Relaxed point defects in Cd7ZnTe8 (F-43m)

Each is one defect in a periodic cell, named by the atoms that it adds and removes. Nearby atoms may have rearranged, and its site needn't be the most stable one. Unless it was free, the lattice is the bulk crystal's, which may come from another functional.

K in place of one Cd atom (Cd27KTe32Zn4, charge +1), relaxed in r2SCAN+rVV10:
64
Lattice="0 12.9239 0 -12.9239 0 0 0 0 12.9239" pbc="T T T"
Cd -9.715 9.753 0.01
Cd -9.653 3.186 0.228
Te -7.688 1.555 1.398
Te -1.602 1.705 1.54
Te -4.842 4.928 1.537
Te -5.013 11.273 1.492
Te -8.224 8.01 1.622
Te -1.551 8.084 1.576
Te -11.324 11.425 1.569
Te -11.284 4.081 2.377
Cd -3.317 0.016 2.932
Cd -9.39 12.917 2.931
Cd -6.31 3.24 3.224
Cd -3.266 6.503 3.225
Cd -6.573 9.641 3.212
Cd -12.787 9.724 3.217
Cd -9.655 6.231 3.274
Te -10.63 2.168 4.295
K -0.885 1.788 4.672
Te -1.596 4.922 4.75
Te -4.705 1.616 4.848
Te -11.282 8.002 4.793
Te -8.103 11.352 4.841
Te -1.583 11.359 4.829
Te -7.69 5.065 4.908
Te -4.905 8.102 4.877
Cd -6.425 0.06 6.4
Cd -3.31 3.534 6.442
Cd -0.117 6.539 6.414
Cd -9.709 9.653 6.386
Cd -3.264 9.736 6.421
Cd -9.395 3.538 6.472
Zn -6.354 6.635 6.523
Zn -0.494 12.408 6.98
Te -8.107 1.619 8.029
Te -1.583 1.636 8.028
Te -11.327 4.9 7.964
Te -8.039 8.054 8.012
Te -4.873 11.34 8.05
Te -11.325 11.351 8.034
Te -5.012 4.968 8.108
Te -1.659 8.141 8.085
Cd -9.71 6.454 9.635
Cd -3.262 0.042 9.653
Cd -9.71 0.075 9.732
Cd -12.787 3.247 9.664
Cd -6.572 3.244 9.737
Cd -3.254 6.479 9.682
Cd -12.898 9.687 9.694
Cd -6.484 9.718 9.668
Te -1.657 11.297 11.243
Te -4.907 1.584 11.285
Te -1.554 4.885 11.304
Te -4.885 8.085 11.299
Te -8.041 11.373 11.332
Te -11.285 1.666 11.384
Te -8.22 4.836 11.372
Te -11.346 8.025 11.361
Zn -0.434 6.874 12.512
Cd -0.117 0.043 12.849
Zn -6.355 12.86 12.752
Cd -3.27 3.237 12.888
Cd -6.545 6.498 12.885
Cd -3.254 9.702 12.904

K in place of one Cd atom (Cd27KTe32Zn4, atomic moments summing to 0.7 μB), relaxed in r2SCAN+rVV10:
64
Lattice="0 12.9239 0 -12.9239 0 0 0 0 12.9239" pbc="T T T"
Zn -6.493 0.035 0.03
Zn -12.883 6.526 0.032
Cd -3.259 9.727 0.038
Cd -9.726 9.807 0.016
Cd -9.734 3.399 0.053
Te -2.097 1.341 1.183
Te -8.046 1.608 1.546
Te -11.448 4.981 1.573
Te -8.123 8.116 1.592
Te -1.558 8.057 1.558
Te -5.001 11.339 1.563
Te -4.873 4.943 1.653
Te -11.344 11.446 1.657
K -12.647 2.316 3.011
Cd -6.466 3.246 3.226
Cd -9.738 6.48 3.186
Cd -6.394 9.562 3.231
Cd -0.005 9.725 3.228
Cd -3.097 6.43 3.297
Cd -9.534 12.892 3.298
Cd -3.33 12.882 3.272
Te -1.45 4.665 4.668
Te -4.846 1.664 4.885
Te -7.984 4.993 4.883
Te -4.831 7.972 4.93
Te -11.31 8.113 4.858
Te -7.966 11.194 4.876
Te -1.513 11.451 4.922
Te -10.93 1.224 5.42
Cd -0.065 6.402 6.32
Cd -3.154 3.365 6.416
Cd -3.217 9.756 6.423
Cd -6.457 0.016 6.463
Cd -9.61 3.431 6.536
Zn -6.436 6.496 6.466
Cd -9.7 9.716 6.513
Zn -12.908 12.884 6.622
Te -1.564 1.589 8.017
Te -4.909 4.926 7.998
Te -7.994 8.024 8.018
Te -1.631 8.042 7.981
Te -8.058 1.625 8.113
Te -11.342 4.94 8.101
Te -11.383 11.293 8.141
Te -4.842 11.328 8.088
Cd -9.71 0.019 9.721
Cd -3.224 0.052 9.696
Cd -6.414 3.247 9.673
Cd -0.008 3.252 9.688
Cd -9.678 6.53 9.717
Cd -3.236 6.486 9.659
Cd -0.002 9.545 9.673
Cd -6.475 9.714 9.702
Te -1.646 11.208 11.212
Te -11.3 1.674 11.342
Te -8.055 4.852 11.278
Te -1.514 5.004 11.343
Te -4.847 8.088 11.309
Te -4.95 1.554 11.369
Te -11.343 8.047 11.421
Te -8.007 11.412 11.384
Cd -3.334 3.464 12.796
Cd -0.053 12.888 12.778
Cd -6.498 6.507 12.911

K in place of one Cd atom (Cd27KTe32Zn4, charge -1), loosely relaxed in r2SCAN+rVV10:
64
Lattice="0 12.9239 0 -12.9239 0 0 0 0 12.9239" pbc="T T T"
Cd -6.487 6.458 0
Cd -3.254 9.711 0.014
Zn -6.499 12.92 0.014
Te -11.084 5.263 1.213
Te -1.577 8.023 1.544
Te -4.937 11.382 1.541
Te -8.041 1.548 1.561
Te -1.689 1.578 1.571
Te -4.853 4.852 1.611
Te -8.038 8.141 1.609
Te -11.328 11.32 1.603
K -12.424 3.23 3.183
Cd -6.48 3.242 3.224
Cd -9.666 6.541 3.245
Cd -6.388 9.684 3.229
Cd -0.025 9.703 3.222
Cd -3.247 12.922 3.204
Cd -3.24 6.488 3.251
Cd -9.664 12.879 3.253
Te -4.857 1.617 4.849
Te -1.655 4.873 4.84
Te -8.048 4.903 4.913
Te -4.943 7.988 4.935
Te -11.344 8.087 4.873
Te -8.027 11.247 4.852
Te -1.571 11.376 4.913
Te -11.154 1.242 5.225
Cd -3.213 3.263 6.447
Cd -3.254 9.694 6.417
Cd -6.475 0.008 6.456
Cd -9.666 3.214 6.512
Zn -6.496 6.436 6.462
Cd -0.079 6.459 6.457
Cd -9.699 9.703 6.483
Zn -0.023 12.824 6.552
Te -1.56 1.548 8.009
Te -4.924 4.914 7.995
Te -8.021 8.003 8.013
Te -8.031 1.608 8.14
Te -11.332 4.861 8.07
Te -1.664 8.092 8.083
Te -11.387 11.303 8.083
Te -4.852 11.31 8.075
Cd -3.253 0.049 9.687
Cd -6.379 3.227 9.693
Cd -0.023 3.237 9.689
Cd -3.255 6.44 9.68
Cd -9.716 6.49 9.695
Cd -6.48 9.697 9.685
Cd -0.032 9.679 9.689
Cd -9.711 12.913 9.688
Te -8.033 4.849 11.237
Te -11.34 1.6 11.317
Te -11.402 8.068 11.319
Te -4.861 8.075 11.31
Te -1.662 11.293 11.275
Te -4.941 1.527 11.398
Te -1.57 4.922 11.37
Te -8.024 11.374 11.374
Cd -9.655 3.234 12.862
Cd -3.236 3.215 12.9
Zn -0.032 6.542 12.858
Cd -9.714 9.696 12.895
Cd -0.082 12.914 12.912
